Relaxed structures: amorphous In74W20Sn6 oxide

A learned potential made each cell by melting and quenching, and DFT then relaxed it at 0 K.

A cell of the glass, with its volume free (In26O64Sn2W7), relaxed in r2SCAN+rVV10:
99
Lattice="10.943 0 0 0 10.943 0 0 0 10.943" pbc="T T T"
In 4.032 0.286 0.048
In 3.522 7.823 0.099
In 6.422 2.34 0.195
In 9.429 3.797 0.2
O 9.001 8.272 0.658
O 1.534 7.922 0.835
O 4.868 9.465 0.82
O 0.203 2.613 0.854
O 5.909 4.335 0.885
W 10.752 8.714 0.919
O 8.313 5.382 1.091
O 2.376 0.12 1.534
O 8.122 2.541 1.531
O 6.613 7.454 1.504
O 4.999 1.441 1.632
O 7.652 10.644 1.59
In 3.838 4.379 1.652
O 3.706 6.556 1.845
O 1.494 4.95 1.922
O 10.674 10.24 1.919
In 9.279 0.93 2.207
O 10.564 7.352 2.372
O 2.619 2.827 2.549
In 8.531 7.022 2.549
In 5.824 10.621 2.547
W 0.749 3.424 2.635
O 10.008 4.063 2.718
In 7.247 4.13 2.789
In 1.721 6.903 2.757
O 0.278 1.378 3.149
In 5.277 7.195 3.149
W 1.56 10.824 3.063
O 1.744 9.071 3.303
O 5.186 3.925 3.447
In 4.105 2.098 3.805
O 7.005 6.062 3.773
O 5.158 9.133 3.75
O 8.634 0.417 4.147
O 8.144 8.579 4.1
O 2.74 0.498 4.243
O 5.643 0.829 4.377
O 8.108 3.285 4.508
O 0.901 3.706 4.47
O 4.093 6.405 4.646
O 1.387 6.571 4.713
O 10.599 9.618 4.932
O 9.38 6.088 5.015
W 8.809 9.842 5.224
In 7.28 1.636 5.348
In 9.859 4.089 5.426
In 4.873 4.754 5.546
O 3.72 3.077 5.641
In 10.784 7.517 5.614
In 5.083 9.754 5.708
In 7.555 6.699 5.829
O 7.166 10.391 6.084
In 2.788 7.109 6.164
O 10.641 2.264 6.256
O 3.176 9.09 6.289
In 1.809 3.096 6.361
O 5.991 7.871 6.49
O 6.617 4.919 6.614
O 8.987 8.319 6.619
O 9.332 0.085 6.819
O 1.785 1.012 6.922
O 0.474 4.831 6.96
O 7.121 2.1 7.344
W 10.921 0.824 7.414
O 8.883 4.157 7.35
O 3.996 5.828 7.414
O 0.997 7.291 7.359
O 4.878 10.763 7.518
O 0.525 10 7.768
In 2.813 10.304 7.982
In 6.78 0.216 8.206
W 7.333 3.889 8.201
In 5.147 7.553 8.329
O 2.259 3.509 8.352
In 9.764 8.881 8.531
W 0.509 5.725 8.576
O 5.481 3.665 8.77
O 10.747 1.543 9.031
O 10.096 6.828 9.038
Sn 3.738 4.631 9.103
O 7.499 5.399 9.239
O 3.631 8.718 9.201
O 8.217 10.072 9.234
O 2.069 6.03 9.45
O 2.578 0.685 9.675
O 10.854 4.368 9.722
O 6.677 7.807 9.736
O 7.979 2.923 9.77
O 6 0.571 10.15
In 1.498 2.477 10.064
O 4.691 6.176 10.132
O 10.938 9.352 10.226
O 3.259 3.564 10.778
Sn 6.658 6.104 10.913
In 7.101 9.434 10.928

A cell of the glass, with its volume free (In26O64Sn2W7), relaxed in r2SCAN+rVV10:
99
Lattice="10.9334 0 0 0 10.9334 0 0 0 10.9334" pbc="T T T"
O 0.975 3.049 0.002
O 9.475 9.107 0.044
In 4.97 4.3 0.069
In 8.082 4.554 0.134
In 5.402 9.61 0.079
O 1.043 0.117 0.72
O 6.619 3.306 0.857
O 9.46 1.125 1.014
In 7.04 1.271 1.121
In 1.093 4.892 1.071
O 2.642 6.734 1.076
In 2.462 2.091 1.17
O 9.576 3.644 1.367
O 6.963 10.06 1.46
O 5.228 5.728 1.653
O 7.916 6.03 1.676
O 10.703 6.379 1.676
In 10.188 10.112 1.765
O 4.599 8.635 1.878
O 2.733 4.091 2.076
W 3.993 6.961 2.162
O 5.264 1.212 2.341
W 9.83 2.354 2.619
O 2.726 0.747 2.769
O 0.642 2.768 2.843
O 0.848 9.035 2.87
O 8.028 1.607 3.032
O 9.058 8.965 3.123
In 6.502 9.308 3.249
W 7.204 5.881 3.289
O 10.487 0.56 3.445
In 10.616 7.395 3.506
O 6.088 7.239 3.654
W 4.344 0.979 3.83
O 6.561 4.322 3.811
O 3.39 6.68 3.807
O 9.292 3.377 4.096
In 1.474 10.513 4.138
In 2.26 3.848 4.157
O 4.754 10.098 4.205
O 3.988 2.71 4.269
O 8.628 6.226 4.39
O 0.814 5.788 4.527
In 7.337 2.581 4.808
In 9.435 10.3 4.887
O 7.402 9.314 5.125
O 5.83 1.177 5.154
O 2.873 0.538 5.34
In 10.299 4.482 5.488
O 10.183 8.307 5.529
O 0.924 3.082 5.582
In 2.504 6.726 5.736
O 2.279 8.802 5.678
O 8.387 0.844 5.922
O 3.259 4.766 5.935
In 8.395 7.576 6.204
O 0.336 10.751 6.176
Sn 6.617 10.671 6.423
O 7.984 3.572 6.54
Sn 3.369 10.144 6.796
In 1.252 1.685 7.117
O 9.709 5.644 7.062
In 0.55 8.751 7.124
O 6.996 6.59 7.213
O 5.172 9.503 7.217
O 4.041 6.538 7.495
O 8.12 9.462 7.48
O 1.349 6.733 7.59
O 6.488 1.126 7.824
In 8.45 1.917 7.774
W 3.618 4.619 7.783
O 3.177 0.93 7.876
O 4.938 3.466 7.933
O 10.542 2.733 8.062
O 2.052 3.766 8.098
In 7.913 4.927 8.134
O 2.247 9.315 8.353
In 0.197 4.927 8.488
In 5.734 7.2 8.702
O 10.019 8.368 8.655
O 0.74 0.506 9.093
In 4.814 1.491 9.08
O 8.936 0.313 9.305
W 8.64 9.476 9.273
In 2.605 7.204 9.411
O 8.443 3.086 9.534
O 3.675 5.285 9.579
O 6.473 5.37 9.712
O 9.331 5.663 9.761
O 7.082 8.663 9.768
O 4.434 8.031 10.029
O 1.033 5.905 10.122
W 1.753 10.323 10.142
In 10.303 2.014 10.15
O 6.088 0.503 10.361
O 1.252 8.613 10.545
O 3.459 10.693 10.494
O 3.913 2.558 10.669
In 10.398 7.225 10.718

A cell of the glass, with its volume free (In26O64Sn2W7), relaxed in r2SCAN+rVV10:
99
Lattice="11.0646 0 0 0 11.0646 0 0 0 11.0646" pbc="T T T"
In 10.977 8.599 0.062
O 1.532 4.713 0.197
O 2.422 7.123 0.31
W 5.249 7.853 0.335
O 4.19 9.265 0.317
O 9.252 9.939 0.273
In 6.196 2.091 0.362
O 9.787 4.605 0.473
O 5.025 3.799 0.589
O 1.154 10.313 0.599
O 9.283 7.232 0.676
O 6.489 11.041 0.739
O 6.845 8.528 0.811
In 4.21 0.024 1.392
W 7.97 10.155 1.444
O 4.895 6.644 1.618
O 7.509 3.102 1.732
In 6.181 4.941 1.858
In 1.41 6.103 1.987
O 0.355 8.035 2.025
O 8.536 0.574 2.262
O 11.008 2.851 2.267
Sn 9.306 4.106 2.365
In 1.317 9.823 2.572
O 5.317 1.291 2.729
O 2.308 4.289 2.695
O 7.982 5.642 2.713
O 2.373 1.492 2.86
In 9.381 7.212 2.88
O 3.352 9.901 2.866
O 10.689 5.486 3.007
O 8.28 9.121 2.974
W 1.396 2.881 3.359
In 7.281 1.763 3.493
O 2.382 6.791 3.739
O 5.595 4.641 3.911
O 0.331 10.839 3.998
O 8.568 3.324 4.098
In 4.247 1.803 4.435
In 3.79 5.467 4.487
O 10.265 8.015 4.541
O 5.01 7.565 4.735
In 3.771 9.357 4.794
In 9.656 9.959 4.814
O 0.41 2.443 4.907
O 2.921 3.332 4.885
O 8.589 0.701 5.015
O 7.643 6.935 5.115
O 5.867 9.911 5.112
In 7.26 4.815 5.232
In 0.896 7.05 5.231
O 6.109 2.071 5.311
O 3.328 0.265 5.593
W 6.485 8.162 5.691
In 1.159 0.535 5.789
In 9.55 2.61 5.839
O 2.115 8.717 5.807
O 0.787 5.111 5.98
In 6.952 0.284 6.316
O 9.017 4.578 6.309
O 7.989 9.343 6.366
O 3.494 5.554 6.551
O 10.801 10.287 6.663
In 2.247 3.872 6.961
O 7.917 2.108 7.243
O 6.234 4.778 7.151
O 10.842 7.548 7.223
O 1.803 1.844 7.255
O 5.873 7.759 7.285
In 10.417 5.525 7.458
In 1.351 9.003 7.714
O 5.615 0.714 7.806
O 10.26 2.034 7.808
In 6.01 2.85 7.806
In 3.588 0.884 7.855
In 9.415 9.017 7.943
In 4.816 6.032 8.049
O 3.983 2.953 8.375
O 2.453 7.41 8.587
O 1.066 4.686 8.713
O 2.416 10.515 8.684
O 8.554 10.912 8.747
W 8.84 1.587 8.891
O 8.617 7.306 9.055
O 9.521 4.665 9.181
O 10.999 9.573 9.282
O 7.276 2.38 9.632
O 3.508 5.23 9.574
O 5.315 7.195 9.762
In 0.984 0.322 9.933
W 1.946 6.245 9.861
O 0.106 6.709 10.037
O 1.499 2.27 10.27
Sn 0.043 3.666 10.281
O 9.937 1.896 10.361
W 8.866 6.079 10.379
In 3.366 3.275 10.508
O 4.212 1.325 10.876
O 7.259 5.597 10.888

A cell of the glass, with its volume free (In26O64Sn2W7), relaxed in r2SCAN+rVV10:
99
Lattice="10.8916 0 0 0 10.8916 0 0 0 10.8916" pbc="T T T"
O 2.663 4.519 0.174
O 2.179 9.541 0.175
O 7.112 1.675 0.418
In 4.076 5.908 0.716
In 8.332 8.539 0.736
O 5.973 5.067 0.921
O 10.508 8.756 0.936
O 1.809 2.146 0.986
O 4.937 9.968 1.017
O 10.492 5.054 1.07
O 2.176 7.087 1.222
O 4.521 2.673 1.299
In 10.836 3.035 1.402
W 1.271 8.903 1.557
In 5.763 0.822 1.705
O 9.765 1.264 1.807
O 7.645 10.236 1.893
O 4.671 6.745 2.54
O 8.058 7.354 2.498
O 0.939 10.453 2.461
In 4.763 8.786 2.621
In 6.601 5.754 2.801
W 8.737 0.47 3
O 8.292 4.519 2.995
In 9.818 5.941 2.971
O 0.513 7.47 3.123
O 2.733 8.9 3.106
O 7.142 1.452 3.188
O 2.568 4.629 3.25
In 3.978 3.101 3.406
In 2.488 6.673 3.527
O 4.353 0.952 3.587
O 10.875 3.879 3.55
O 9.35 9.774 3.746
In 2.254 0.131 3.946
O 2.017 2.2 4.021
O 5.671 4.174 4.034
O 5.761 9.311 4.306
In 7.69 8.497 4.378
O 9.27 1.488 4.488
In 7.678 3.212 4.475
W 1.351 3.826 4.811
O 9.31 7.131 4.918
In 10.849 8.488 4.872
O 6.672 6.609 4.965
O 3.655 6.965 5.18
O 1.137 5.614 5.3
O 0.59 10.461 5.343
In 5.071 0.816 5.589
O 3.336 3.87 5.642
In 4.969 5.461 5.681
O 6.775 1.895 5.819
O 3.07 10.252 5.765
In 4.522 8.578 6.05
In 9.763 0.418 6.25
O 8.247 9.886 6.164
O 0.701 3.15 6.327
O 8.236 4.252 6.257
O 1.358 8.146 6.403
In 8.098 6.3 6.53
O 5.5 10.179 6.833
O 3.891 1.825 7.071
W 1.676 9.977 7.136
O 5.471 4.079 7.268
O 5.344 7.107 7.316
In 1.087 6.213 7.415
In 7.455 2.781 7.549
O 1.346 0.751 7.652
W 3.779 3.505 7.721
O 9.834 6.538 7.655
O 9.453 1.744 7.753
O 2.817 5.065 7.801
O 10.696 9.689 7.75
Sn 7.164 9.99 7.911
O 7.766 8.047 8.066
O 2.907 9.386 8.284
In 0.341 2.606 8.459
O 7.069 0.935 8.625
O 7.081 5.741 8.78
Sn 9.894 8.237 8.883
O 2.378 2.795 9.044
O 0.232 4.669 9.005
W 6.026 7.21 9.145
O 5.711 9.155 9.122
O 0.923 7.41 9.217
In 9.125 5.216 9.424
O 4.631 3.429 9.537
O 8.076 3.439 9.47
O 4.349 6.849 9.793
O 8.746 9.819 9.793
In 8.7 1.131 10.007
In 3.986 9.817 10.036
O 3.773 0.963 10.3
O 10.44 2.171 10.369
O 9.335 7.022 10.398
In 6.388 3.468 10.694
In 1.03 5.901 10.666
W 3.155 2.577 10.786
O 6.692 7.546 10.808

A cell of the glass, with its volume free (In26O64Sn2W7), relaxed in r2SCAN+rVV10:
99
Lattice="10.9557 0 0 0 10.9557 0 0 0 10.9557" pbc="T T T"
O 7.39 2.844 0.205
O 6.991 7.985 0.191
O 1.336 8.175 0.303
O 8.216 5.391 0.392
O 2.657 5.602 0.434
O 3.755 10.058 0.417
In 7.734 0.801 0.511
O 0.425 2.796 0.49
In 9.385 3.664 0.535
O 4.534 7.466 0.547
W 5.318 9.183 0.577
O 9.106 10.231 0.639
O 3.17 2.419 0.658
W 8.463 7.126 0.749
In 5.265 2.554 1.058
In 2.569 7.32 1.72
O 9.261 1.943 1.804
O 10.48 5.042 1.836
In 5.611 5.669 1.779
O 1.034 10.897 1.866
O 6.262 0.965 1.987
In 1.647 1.997 2.071
O 9.493 7.832 2.056
O 5.837 9.346 2.24
O 7.259 6.632 2.444
In 10.125 9.793 2.432
O 5.273 3.807 2.692
O 3.976 6.196 2.931
O 1.628 3.905 2.979
O 3.153 8.796 3.193
O 8.722 0.044 3.437
O 1.344 6.592 3.404
W 0.154 5.238 3.548
W 9.17 1.96 3.614
In 6.574 10.806 3.741
O 2.773 1.377 3.835
O 9.481 3.745 3.781
In 3.562 4.199 3.799
In 2.008 10.339 3.894
O 0.296 9.218 4.105
O 10.82 1.51 4.262
O 9.904 6.483 4.394
In 7.821 6.765 4.375
O 7.555 1.97 4.537
In 3.538 7.347 4.649
O 7.313 9.019 4.721
O 4.908 0.209 5.017
O 4.658 2.902 5.238
O 0.584 4.626 5.223
O 6.606 5.316 5.336
O 3.249 5.435 5.402
In 0.212 7.801 5.644
W 3.684 1.355 5.72
In 6.664 3.359 5.77
O 2.213 0.109 6.021
In 0.353 2.711 5.956
O 4.866 7.615 6.238
O 2.36 8.284 6.205
O 2.363 2.774 6.365
O 7.993 7.343 6.388
O 9.854 9.471 6.428
W 8.079 9.277 6.465
O 7.339 10.948 6.584
O 9.488 3.557 6.734
In 3.034 4.656 7.228
In 6.3 6.336 7.246
O 10.639 1.182 7.271
O 10.821 6.844 7.441
O 4.268 1.361 7.455
O 7.035 2.482 7.652
W 3.797 8.368 7.689
O 4.739 9.876 7.748
In 1.061 10.648 7.74
Sn 9.027 2.051 8.046
O 5.013 4.772 8.069
In 9.674 5.23 8.157
O 7.613 8.956 8.219
In 6.15 0.44 8.384
O 2.726 6.552 8.359
O 7.649 5.398 8.501
O 2.418 9.08 8.699
O 5.047 7.553 8.821
O 2.542 3.762 9.088
O 8.25 0.61 9.232
O 0.027 9.541 9.174
In 0.817 7.439 9.278
O 9.439 3.409 9.407
In 6.608 3.808 9.396
O 1.776 0.698 9.451
In 3.381 1.9 9.486
In 8.992 9.545 9.642
O 5.387 1.895 9.845
O 0.182 5.456 9.758
In 4.119 5.925 9.853
O 9.484 7.531 10.243
O 6.279 10.286 10.401
Sn 1.45 4.259 10.686
In 1.63 10.158 10.85
O 5.368 4.67 10.92

A cell of the glass, with its volume free (In26O66Sn3W7), relaxed in r2SCAN+rVV10:
102
Lattice="11.0172 0 0 0 11.0172 0 0 0 11.0172" pbc="T T T"
In 9.294 4.091 0.259
O 10.851 5.991 0.335
O 3.485 10.629 0.307
In 4.277 1.809 0.533
In 10.039 9.916 0.549
O 0.753 0.209 0.647
Sn 7.209 0.654 0.643
O 6.279 9.669 0.58
In 4.798 5.632 0.735
O 3.879 7.54 0.843
O 9.027 7.95 0.879
O 8.093 2.494 1.023
O 10.843 3.06 1.249
O 4.729 3.741 1.34
O 6.397 6.623 1.779
In 4.418 9.367 1.774
O 5.731 1.123 1.925
W 10.321 6.944 1.928
O 1.23 7.139 1.912
O 8.724 10.937 1.934
O 8.85 5.508 2.034
Sn 1.8 0.472 2.325
O 3.111 1.878 2.339
In 9.559 1.925 2.438
O 10.544 8.846 2.554
O 2.542 9.796 2.872
In 4.936 2.88 3.206
W 7.409 5.946 3.219
O 0.234 0.995 3.33
O 1.566 4.337 3.29
O 6.503 4.376 3.439
O 10.598 6.481 3.642
O 8.057 7.66 3.551
In 8.669 9.599 3.554
In 1.376 8.272 3.697
O 5.338 9.436 3.677
O 3.369 7.666 3.987
O 9.143 2.324 4.384
O 7.39 10.922 4.473
O 5.755 6.618 4.62
O 5.301 1.602 4.801
O 3.89 4.038 4.763
O 8.398 5.418 4.759
W 1.944 4.206 4.948
O 10.051 10.255 4.929
W 4.779 8.143 4.972
In 10.871 1.486 5.31
W 5.828 11.002 5.356
O 1.851 2.34 5.497
O 2.172 5.863 5.64
O 0.623 8.089 5.613
O 4.027 10.391 5.604
O 0.106 4.36 5.671
In 8.383 3.539 5.807
In 10.073 6.309 5.755
O 6.272 9.005 5.924
In 5.184 5.055 6.048
O 0.894 10.951 6.394
O 9.24 8.141 6.48
O 3.936 7.795 6.586
W 10.497 9.635 6.62
In 2.828 0.813 6.745
O 6.509 3.614 6.718
O 9.867 2.263 7.002
O 6.293 0.37 7.061
In 1.888 7.291 7.215
O 8.957 5.007 7.268
O 6.355 6.368 7.401
In 7.385 8.286 7.508
O 9.303 10.597 7.577
O 3.923 2.378 7.697
O 3.806 5.298 7.694
In 10.787 4.121 7.816
O 0.233 6.222 8.022
O 0.552 8.943 7.967
In 5.956 2.082 8.207
O 1.756 3.679 8.161
O 3.16 10.703 8.477
In 7.243 4.841 8.643
In 4.659 7.054 8.636
Sn 9.422 1.329 8.78
O 7.837 2.589 8.878
W 3.37 3.889 8.944
O 5.843 8.755 8.921
O 0.337 0.753 9.149
O 2.741 7.797 9.141
O 8.459 8.25 9.276
O 5.233 3.787 9.355
In 10.082 7.05 9.544
In 1.539 10.065 9.548
O 10.309 3.141 9.611
In 4.782 10.259 9.699
O 5.777 1.039 10.119
O 8.557 5.56 10.068
O 5.928 6.254 10.117
O 8.749 0.159 10.341
O 2.82 2.515 10.261
O 3.043 5.208 10.278
O 0.399 8.6 10.569
In 0.826 2.166 10.674
In 7.116 7.821 10.882
In 2.011 7.047 10.995
